Relaxed structures from a DFT study of Ti(NMe2)4 adsorbed on amorphous InGaZnO4 with 6.9 OH per nm²

They can include metastable forms and reference structures, such as a clean host or a free molecule. Learned potentials proposed many of the starting structures, and made any amorphous part.

A slab (C8Ga12H38In12N4O55TiZn12), relaxed in r2SCAN+rVV10 with the first 49 atoms held:
142
Lattice="10.829 0 0 0.3179 10.7511 0 0 0 36" pbc="T T F"
H 6.159 1.301 5.038
H 9.985 6.903 5
O 6.706 1.677 5.732
H 1.831 8.44 5.737
O 10.09 6.826 5.95
O 8.868 9.608 6.05
H 6.772 5.285 6.134
O 2.513 8.651 6.381
H 3.297 10.146 6.561
Zn 3.717 7.121 6.902
Zn 6.086 3.032 7.03
O 6.423 4.947 6.963
O 2.601 5.678 7.016
In 7.698 0.346 7.124
Zn 0.766 6.134 7.088
Ga 9.493 8.29 7.071
O 3.888 10.652 7.162
O 5.386 7.717 7.442
O 4.489 2.702 8.114
O 0.259 7.92 8.051
O 1.716 3.176 8.243
Zn 1.709 9.127 8.236
Ga 4.83 9.322 8.173
O 7.258 2.042 8.269
In 2.622 1.39 8.402
H 9.552 5.044 8.396
O 10.501 5.272 8.447
O 8.415 7.617 8.45
O 6.345 10.305 8.376
In 3.377 4.463 8.578
In 6.727 6.307 8.645
O 9.246 10.389 8.787
O 0.994 0.127 8.881
O 3.435 8.629 9.243
In 5.629 1.426 9.6
O 8.09 4.944 9.619
O 4.987 5.459 9.582
Ga 10.218 0.599 9.681
O 9.913 2.411 9.734
Zn 8.079 2.971 9.749
In 10.23 7.105 9.838
In 7.68 9.351 9.783
In 0.573 3.853 9.89
O 3.678 0.929 10.12
O 2.184 5.177 10.183
Zn 4.381 7.154 10.381
O 6.287 7.765 10.385
O 6.467 2.804 10.964
Zn 2.419 8.977 10.968
O 0.558 8.511 10.877
O 6.572 0.066 10.976
O 1.534 2.357 11.117
O 10.4 5.548 11.21
Zn 5.675 4.566 11.291
Ga 8.679 4.993 11.43
O 9.963 0.341 11.524
O 8.752 8.319 11.484
Ga 2.886 1.19 11.862
O 3.309 7.324 11.903
Ga 7.09 7.542 12.069
Ga 10.282 9.337 12.093
O 8.917 3.324 12.182
O 7.184 5.718 12.228
In 2.322 5.431 12.28
O 3.048 10.111 12.313
In 10.754 2.181 12.455
In 6.523 1.242 12.608
O 4.292 4.635 12.686
O 4.435 1.659 12.883
O 5.999 8.4 13.244
Zn 4.09 8.628 13.157
O 1.633 1.335 13.458
O 0.994 4.072 13.521
Ga 4.728 3.241 13.778
O 1.315 6.6 13.782
O 10.773 9.595 13.85
O 6.601 2.932 13.982
Ga 8.401 3.375 13.981
O 7.697 10.745 14.08
H 1.819 7.299 14.245
Zn 1.867 10.307 14.211
O 9.702 2.085 14.387
O 9.124 4.93 14.589
Zn 9.196 0.285 14.697
Ga 0.193 5.37 14.722
O 2.91 8.732 14.735
Ga 6.908 9.18 14.663
H 6.142 5.561 14.781
O 8.252 7.975 14.931
In 1.584 2.588 15.085
O 3.653 3.237 15.298
Zn 10.206 8.441 15.327
H 3.465 8.882 15.513
O 6.58 5.613 15.638
Ga 8.431 6.287 15.705
H 4.418 6.614 15.655
O 10.36 6.676 15.927
O 1.461 0.712 16.034
H 3.894 3.908 15.995
O 5.641 9.374 15.964
H 7.552 1.743 16.117
H 2.759 6.154 16.098
O 0.843 4.218 16.175
H 5.558 10.29 16.244
O 10.012 10.139 16.382
H 0.654 0.484 16.518
C 3.759 6.378 16.488
H 8.421 3.204 16.625
H 5.19 1.484 16.698
H 0.269 4.199 16.945
C 7.709 2.439 16.954
H 3.663 7.283 17.107
H 9.335 10.102 17.063
N 4.269 5.258 17.271
N 6.458 3.019 17.366
Ti 6.184 4.884 17.54
C 5.463 2.006 17.628
N 8 6.07 17.636
H 6.875 7.873 17.563
H 8.193 1.876 17.771
H 2.363 4.567 17.842
H 4.55 2.443 18.029
H 8.581 8.079 18.004
C 7.703 7.427 18.124
H 9.207 4.438 18.22
H 5.833 1.261 18.349
C 3.289 4.925 18.302
H 10.001 6.026 18.326
C 9.054 5.492 18.472
H 3.029 5.809 18.9
H 3.674 4.163 18.978
H 7.451 7.408 19.187
N 6.074 4.888 19.483
H 8.77 5.536 19.528
H 5.147 6.777 19.552
H 7 3.044 19.844
C 5.523 6.001 20.223
C 6.55 3.872 20.391
H 4.686 5.679 20.862
H 6.268 6.462 20.89
H 5.729 3.473 21.009
H 7.301 4.269 21.093

A slab (C8Ga12H38In12N4O55TiZn12), relaxed in r2SCAN+rVV10 with the first 49 atoms held:
142
Lattice="10.829 0 0 0.3179 10.7511 0 0 0 36" pbc="T T F"
H 6.159 1.301 5.038
H 9.985 6.903 5
O 6.706 1.677 5.732
H 1.831 8.44 5.737
O 10.09 6.826 5.95
O 8.868 9.608 6.05
H 6.772 5.285 6.134
O 2.513 8.651 6.381
H 3.297 10.146 6.561
Zn 3.717 7.121 6.902
Zn 6.086 3.032 7.03
O 6.423 4.947 6.963
O 2.601 5.678 7.016
In 7.698 0.346 7.124
Zn 0.766 6.134 7.088
Ga 9.493 8.29 7.071
O 3.888 10.652 7.162
O 5.386 7.717 7.442
O 4.489 2.702 8.114
O 0.259 7.92 8.051
O 1.716 3.176 8.243
Zn 1.709 9.127 8.236
Ga 4.83 9.322 8.173
O 7.258 2.042 8.269
In 2.622 1.39 8.402
H 9.552 5.044 8.396
O 10.501 5.272 8.447
O 8.415 7.617 8.45
O 6.345 10.305 8.376
In 3.377 4.463 8.578
In 6.727 6.307 8.645
O 9.246 10.389 8.787
O 0.994 0.127 8.881
O 3.435 8.629 9.243
In 5.629 1.426 9.6
O 8.09 4.944 9.619
O 4.987 5.459 9.582
Ga 10.218 0.599 9.681
O 9.913 2.411 9.734
Zn 8.079 2.971 9.749
In 10.23 7.105 9.838
In 7.68 9.351 9.783
In 0.573 3.853 9.89
O 3.678 0.929 10.12
O 2.184 5.177 10.183
Zn 4.381 7.154 10.381
O 6.287 7.765 10.385
O 6.467 2.804 10.964
Zn 2.419 8.977 10.968
O 0.559 8.509 10.879
O 6.577 0.068 10.976
O 1.537 2.357 11.116
O 10.4 5.548 11.21
Zn 5.674 4.567 11.289
Ga 8.678 4.993 11.431
O 9.966 0.34 11.524
O 8.754 8.318 11.485
Ga 2.89 1.188 11.864
O 3.309 7.322 11.904
Ga 7.091 7.541 12.067
Ga 10.285 9.337 12.095
O 8.915 3.322 12.178
O 7.177 5.717 12.221
In 2.319 5.43 12.278
O 3.049 10.108 12.317
In 10.759 2.181 12.456
In 6.541 1.245 12.607
O 4.287 4.626 12.684
O 4.448 1.649 12.876
O 6.005 8.401 13.243
Zn 4.092 8.623 13.161
O 1.644 1.341 13.462
O 0.98 4.063 13.52
Ga 4.736 3.23 13.767
O 1.315 6.584 13.787
O 10.782 9.599 13.85
O 6.608 2.934 13.992
Ga 8.407 3.385 13.981
O 7.384 0.002 14.087
H 1.811 7.292 14.244
Zn 1.88 10.312 14.216
O 9.704 2.091 14.376
O 9.1 4.973 14.547
Zn 9.206 0.29 14.699
Ga 0.167 5.361 14.714
O 2.906 8.719 14.74
Ga 6.907 9.189 14.662
H 6.152 5.547 14.808
O 8.259 8 14.956
In 1.601 2.603 15.088
O 3.681 3.214 15.302
Zn 10.22 8.45 15.333
H 3.473 8.871 15.51
O 6.585 5.638 15.664
Ga 8.441 6.309 15.718
H 4.424 6.635 15.786
O 10.375 6.681 15.929
O 5.605 9.372 15.933
O 1.494 0.724 16.036
H 3.972 3.864 16.003
H 2.814 5.92 15.958
H 7.841 1.867 16.167
O 0.644 4.134 16.173
H 5.49 10.289 16.199
O 10.041 10.152 16.382
H 0.687 0.506 16.524
C 3.711 6.239 16.507
H 5.525 1.452 16.613
H 8.61 3.368 16.719
C 7.934 2.56 17.015
H 0.954 4.566 16.973
H 9.373 10.125 17.073
H 3.401 7.064 17.166
N 4.293 5.141 17.269
N 6.631 3.045 17.396
H 6.707 7.828 17.504
C 5.694 1.963 17.574
Ti 6.238 4.881 17.562
N 7.992 6.137 17.652
H 8.426 2.011 17.835
H 2.592 3.976 17.787
H 4.729 2.323 17.928
H 8.373 8.205 17.96
C 7.561 7.474 18.09
C 3.336 4.643 18.248
H 6.072 1.223 18.296
H 9.386 4.669 18.26
H 9.942 6.335 18.441
C 9.07 5.678 18.532
H 2.791 5.465 18.733
H 3.839 4.067 19.023
H 7.295 7.463 19.151
N 6.083 4.904 19.501
H 4.989 6.701 19.521
H 8.73 5.668 19.573
H 7.145 3.143 19.902
C 5.419 5.973 20.213
C 6.619 3.937 20.432
H 4.602 5.585 20.842
H 6.104 6.51 20.887
H 5.818 3.478 21.035
H 7.32 4.398 21.145

A slab (C8Ga12H38In12N4O55TiZn12), relaxed in r2SCAN+rVV10 with the first 49 atoms held:
142
Lattice="10.829 0 0 0.3179 10.7511 0 0 0 36" pbc="T T F"
H 6.159 1.301 5.038
H 9.985 6.903 5
O 6.706 1.677 5.732
H 1.831 8.44 5.737
O 10.09 6.826 5.95
O 8.868 9.608 6.05
H 6.772 5.285 6.134
O 2.513 8.651 6.381
H 3.297 10.146 6.561
Zn 3.717 7.121 6.902
Zn 6.086 3.032 7.03
O 6.423 4.947 6.963
O 2.601 5.678 7.016
In 7.698 0.346 7.124
Zn 0.766 6.134 7.088
Ga 9.493 8.29 7.071
O 3.888 10.652 7.162
O 5.386 7.717 7.442
O 4.489 2.702 8.114
O 0.259 7.92 8.051
O 1.716 3.176 8.243
Zn 1.709 9.127 8.236
Ga 4.83 9.322 8.173
O 7.258 2.042 8.269
In 2.622 1.39 8.402
H 9.552 5.044 8.396
O 10.501 5.272 8.447
O 8.415 7.617 8.45
O 6.345 10.305 8.376
In 3.377 4.463 8.578
In 6.727 6.307 8.645
O 9.246 10.389 8.787
O 0.994 0.127 8.881
O 3.435 8.629 9.243
In 5.629 1.426 9.6
O 8.09 4.944 9.619
O 4.987 5.459 9.582
Ga 10.218 0.599 9.681
O 9.913 2.411 9.734
Zn 8.079 2.971 9.749
In 10.23 7.105 9.838
In 7.68 9.351 9.783
In 0.573 3.853 9.89
O 3.678 0.929 10.12
O 2.184 5.177 10.183
Zn 4.381 7.154 10.381
O 6.287 7.765 10.385
O 6.467 2.804 10.964
Zn 2.419 8.977 10.968
O 0.558 8.511 10.879
O 6.584 0.074 10.97
O 1.535 2.359 11.122
O 10.4 5.546 11.21
Zn 5.671 4.569 11.292
Ga 8.679 4.988 11.431
O 9.967 0.344 11.526
O 8.756 8.317 11.482
Ga 2.89 1.185 11.863
O 3.307 7.32 11.903
Ga 7.094 7.538 12.065
Ga 10.284 9.34 12.094
O 8.916 3.327 12.2
O 7.183 5.714 12.227
In 2.314 5.43 12.282
O 3.047 10.105 12.321
In 10.758 2.188 12.465
In 6.553 1.266 12.594
O 4.279 4.617 12.677
O 4.454 1.641 12.866
O 6.003 8.408 13.225
Zn 4.09 8.615 13.167
O 1.64 1.336 13.461
O 0.984 4.067 13.534
Ga 4.724 3.222 13.763
O 1.318 6.594 13.798
O 10.782 9.602 13.85
O 6.604 2.954 13.988
Ga 8.405 3.395 14.007
O 7.398 0.017 14.057
Zn 1.882 10.303 14.209
H 1.829 7.287 14.265
O 9.7 2.095 14.399
O 9.115 4.959 14.612
Ga 6.9 9.216 14.633
Zn 9.204 0.289 14.693
Ga 0.186 5.376 14.736
O 2.898 8.704 14.744
H 6.246 5.425 14.8
O 8.258 8.035 14.937
In 1.608 2.593 15.09
O 3.687 3.176 15.299
Zn 10.224 8.462 15.338
H 3.463 8.858 15.515
O 6.606 5.666 15.661
Ga 8.435 6.352 15.722
H 4.41 6.546 15.886
O 10.357 6.694 15.945
O 5.566 9.495 15.853
O 1.48 0.717 16.037
H 3.994 3.826 16.011
H 5.386 10.433 15.962
O 0.879 4.243 16.166
H 6.536 1.319 16.286
H 2.798 5.909 16.276
O 10.043 10.166 16.386
H 0.667 0.487 16.511
H 8.78 2.188 16.559
C 3.789 6.141 16.683
H 0.456 4.315 17.024
H 9.385 10.143 17.085
C 6.259 1.852 17.209
H 5.188 2.059 17.168
N 7.019 3.075 17.323
H 9.005 3.761 17.3
N 4.407 4.947 17.262
H 6.347 7.727 17.281
C 8.442 2.828 17.385
H 3.644 6.928 17.44
Ti 6.369 4.83 17.561
N 7.914 6.329 17.664
H 7.89 8.461 17.683
H 2.593 4.022 17.813
C 7.231 7.612 17.912
H 6.451 1.18 18.061
H 8.737 2.333 18.325
C 3.526 4.366 18.273
H 9.736 6.972 18.526
H 9.491 5.229 18.552
C 8.982 6.188 18.654
H 4.004 3.517 18.761
H 3.256 5.098 19.046
H 6.941 7.697 18.962
N 6.24 4.789 19.499
H 5.086 6.549 19.568
H 8.57 6.242 19.667
H 7.262 2.996 19.865
C 5.591 5.849 20.238
C 6.808 3.823 20.409
H 4.835 5.444 20.928
H 6.302 6.424 20.853
H 6.036 3.409 21.077
H 7.577 4.27 21.06

A slab (C8Ga12H38In12N4O55TiZn12), relaxed in r2SCAN+rVV10 with the first 49 atoms held:
142
Lattice="10.829 0 0 0.3179 10.7511 0 0 0 36" pbc="T T F"
H 6.159 1.301 5.038
H 9.985 6.903 5
O 6.706 1.677 5.732
H 1.831 8.44 5.737
O 10.09 6.826 5.95
O 8.868 9.608 6.05
H 6.772 5.285 6.134
O 2.513 8.651 6.381
H 3.297 10.146 6.561
Zn 3.717 7.121 6.902
Zn 6.086 3.032 7.03
O 6.423 4.947 6.963
O 2.601 5.678 7.016
In 7.698 0.346 7.124
Zn 0.766 6.134 7.088
Ga 9.493 8.29 7.071
O 3.888 10.652 7.162
O 5.386 7.717 7.442
O 4.489 2.702 8.114
O 0.259 7.92 8.051
O 1.716 3.176 8.243
Zn 1.709 9.127 8.236
Ga 4.83 9.322 8.173
O 7.258 2.042 8.269
In 2.622 1.39 8.402
H 9.552 5.044 8.396
O 10.501 5.272 8.447
O 8.415 7.617 8.45
O 6.345 10.305 8.376
In 3.377 4.463 8.578
In 6.727 6.307 8.645
O 9.246 10.389 8.787
O 0.994 0.127 8.881
O 3.435 8.629 9.243
In 5.629 1.426 9.6
O 8.09 4.944 9.619
O 4.987 5.459 9.582
Ga 10.218 0.599 9.681
O 9.913 2.411 9.734
Zn 8.079 2.971 9.749
In 10.23 7.105 9.838
In 7.68 9.351 9.783
In 0.573 3.853 9.89
O 3.678 0.929 10.12
O 2.184 5.177 10.183
Zn 4.381 7.154 10.381
O 6.287 7.765 10.385
O 6.467 2.804 10.964
Zn 2.419 8.977 10.968
O 0.557 8.512 10.877
O 6.573 0.067 10.976
O 1.534 2.358 11.117
O 10.4 5.548 11.209
Zn 5.674 4.566 11.293
Ga 8.679 4.993 11.43
O 9.964 0.342 11.524
O 8.753 8.319 11.484
Ga 2.887 1.19 11.862
O 3.309 7.324 11.903
Ga 7.09 7.542 12.069
Ga 10.282 9.338 12.093
O 8.917 3.324 12.184
O 7.183 5.718 12.227
In 2.322 5.432 12.28
O 3.048 10.112 12.313
In 10.755 2.182 12.456
In 6.525 1.244 12.607
O 4.292 4.634 12.688
O 4.437 1.659 12.883
O 5.999 8.401 13.243
Zn 4.091 8.629 13.157
O 1.634 1.337 13.459
O 0.996 4.073 13.522
Ga 4.728 3.239 13.78
O 1.311 6.603 13.778
O 10.773 9.598 13.85
O 6.601 2.934 13.985
Ga 8.401 3.377 13.983
O 7.698 10.749 14.079
H 1.816 7.301 14.242
Zn 1.867 10.309 14.211
O 9.703 2.088 14.388
O 9.121 4.935 14.59
Zn 9.196 0.289 14.698
Ga 0.192 5.371 14.721
O 2.908 8.733 14.734
Ga 6.907 9.184 14.661
H 6.142 5.562 14.79
O 8.252 7.981 14.933
In 1.586 2.59 15.086
O 3.658 3.228 15.304
Zn 10.207 8.446 15.328
H 3.466 8.885 15.51
O 6.582 5.621 15.646
H 4.409 6.604 15.64
Ga 8.434 6.295 15.708
O 10.362 6.68 15.925
O 1.461 0.714 16.035
H 3.902 3.901 16
O 5.634 9.385 15.955
H 7.584 1.788 16.133
H 2.754 6.123 16.072
O 0.838 4.218 16.173
H 5.543 10.305 16.222
O 10.014 10.144 16.383
H 0.652 0.486 16.517
C 3.747 6.362 16.47
H 8.443 3.258 16.633
H 5.24 1.496 16.751
H 0.264 4.198 16.944
C 7.747 2.483 16.97
H 3.633 7.268 17.084
H 9.338 10.108 17.064
N 4.266 5.251 17.26
N 6.495 3.047 17.405
H 6.864 7.894 17.544
Ti 6.187 4.909 17.551
N 7.999 6.099 17.64
C 5.516 2.022 17.678
H 8.249 1.922 17.776
H 2.373 4.52 17.825
H 8.566 8.116 17.988
H 4.601 2.448 18.089
C 7.692 7.459 18.112
H 9.21 4.479 18.254
C 3.284 4.91 18.287
H 9.997 6.071 18.341
H 5.903 1.282 18.394
C 9.052 5.536 18.49
H 2.995 5.797 18.867
H 3.683 4.17 18.979
H 7.436 7.448 19.174
N 6.054 4.954 19.492
H 8.762 5.595 19.544
H 5.096 6.828 19.506
H 7.006 3.134 19.906
C 5.475 6.073 20.2
C 6.537 3.966 20.429
H 4.635 5.752 20.835
H 6.203 6.561 20.867
H 5.714 3.568 21.046
H 7.272 4.391 21.13

A slab (C8Ga12H38In12N4O55TiZn12), relaxed in r2SCAN+rVV10 with the first 49 atoms held:
142
Lattice="10.829 0 0 0.3179 10.7511 0 0 0 36" pbc="T T F"
H 6.159 1.301 5.038
H 9.985 6.903 5
O 6.706 1.677 5.732
H 1.831 8.44 5.737
O 10.09 6.826 5.95
O 8.868 9.608 6.05
H 6.772 5.285 6.134
O 2.513 8.651 6.381
H 3.297 10.146 6.561
Zn 3.717 7.121 6.902
Zn 6.086 3.032 7.03
O 6.423 4.947 6.963
O 2.601 5.678 7.016
In 7.698 0.346 7.124
Zn 0.766 6.134 7.088
Ga 9.493 8.29 7.071
O 3.888 10.652 7.162
O 5.386 7.717 7.442
O 4.489 2.702 8.114
O 0.259 7.92 8.051
O 1.716 3.176 8.243
Zn 1.709 9.127 8.236
Ga 4.83 9.322 8.173
O 7.258 2.042 8.269
In 2.622 1.39 8.402
H 9.552 5.044 8.396
O 10.501 5.272 8.447
O 8.415 7.617 8.45
O 6.345 10.305 8.376
In 3.377 4.463 8.578
In 6.727 6.307 8.645
O 9.246 10.389 8.787
O 0.994 0.127 8.881
O 3.435 8.629 9.243
In 5.629 1.426 9.6
O 8.09 4.944 9.619
O 4.987 5.459 9.582
Ga 10.218 0.599 9.681
O 9.913 2.411 9.734
Zn 8.079 2.971 9.749
In 10.23 7.105 9.838
In 7.68 9.351 9.783
In 0.573 3.853 9.89
O 3.678 0.929 10.12
O 2.184 5.177 10.183
Zn 4.381 7.154 10.381
O 6.287 7.765 10.385
O 6.467 2.804 10.964
Zn 2.419 8.977 10.968
O 0.563 8.514 10.889
O 6.535 0.065 10.977
Zn 5.738 4.593 11.238
O 10.384 5.57 11.185
O 1.529 2.288 11.295
Ga 8.697 4.959 11.445
O 8.758 8.342 11.412
O 9.992 0.392 11.538
Ga 2.935 1.202 11.806
O 3.241 7.339 11.903
Ga 10.237 9.386 12.03
Ga 7.144 7.536 12.102
O 8.879 3.277 12.189
O 7.193 5.708 12.205
In 2.324 5.405 12.283
O 2.976 10.173 12.331
O 4.279 4.611 12.512
In 6.472 1.242 12.609
In 10.791 2.244 12.705
O 4.352 1.653 12.965
O 0.801 4.217 13.195
Zn 4.08 8.546 13.19
O 5.966 8.475 13.151
Ga 4.681 3.327 13.714
O 10.768 9.598 13.782
O 1.358 1.303 14.044
O 6.485 2.922 14.002
Ga 8.262 3.361 13.961
Zn 1.841 10.176 13.975
O 7.654 10.737 14.047
O 8.344 7.826 14.306
O 9.492 2.094 14.503
O 9.062 4.859 14.543
O 2.091 5.964 14.46
Ga 7.012 9.099 14.555
Ga 0.287 5.148 14.728
H 2.284 6.879 14.737
O 2.914 8.724 14.741
Zn 9.124 0.283 14.757
H 3.184 4.607 15.027
Zn 10.248 8.363 15.127
O 3.591 3.718 15.178
H 4.172 0.469 15.256
Ga 8.532 6.341 15.445
H 3.352 8.955 15.581
In 2.084 2.275 15.674
H 10.545 3.155 15.73
O 10.425 6.607 15.714
O 3.598 0.77 15.968
O 0.49 3.708 15.975
O 6.112 8.889 16.097
O 9.77 9.89 16.289
H 5.688 1.867 16.549
O 7.294 6.265 16.722
H 6.776 7.087 16.7
H 5.967 9.685 16.652
H 7.156 0.912 16.754
H 1.526 8.246 16.819
H 9.066 9.78 16.934
H 1.348 9.993 17.02
C 6.289 1.338 17.287
H 3.663 7.184 17.375
C 1.75 9.089 17.489
N 3.174 9.204 17.724
N 2.221 1.894 17.833
H 3.93 3.156 17.929
Ti 3.567 0.21 17.966
N 5.52 0.302 17.957
H 6.684 2.072 18.004
H 2.386 3.999 18.129
H 0.362 0.925 18.153
C 3.773 7.956 18.151
H 4.84 8.082 18.332
H 0.337 2.677 18.4
C 2.93 3.074 18.365
H 1.173 8.918 18.411
H 7.443 9.762 18.433
C 0.937 1.771 18.535
C 6.663 10.361 18.931
H 3.3 7.576 19.068
H 3.02 3.01 19.453
H 6.063 9.68 19.533
H 6.853 0.313 19.605
H 1.105 1.62 19.607
N 3.46 0.206 19.915
H 2.289 9.485 20.118
H 4.903 1.716 20.175
C 2.895 10.151 20.729
C 4.222 1.098 20.762
H 1.895 0.022 21.331
H 3.57 1.769 21.344
H 3.465 9.535 21.442
H 4.821 0.533 21.493
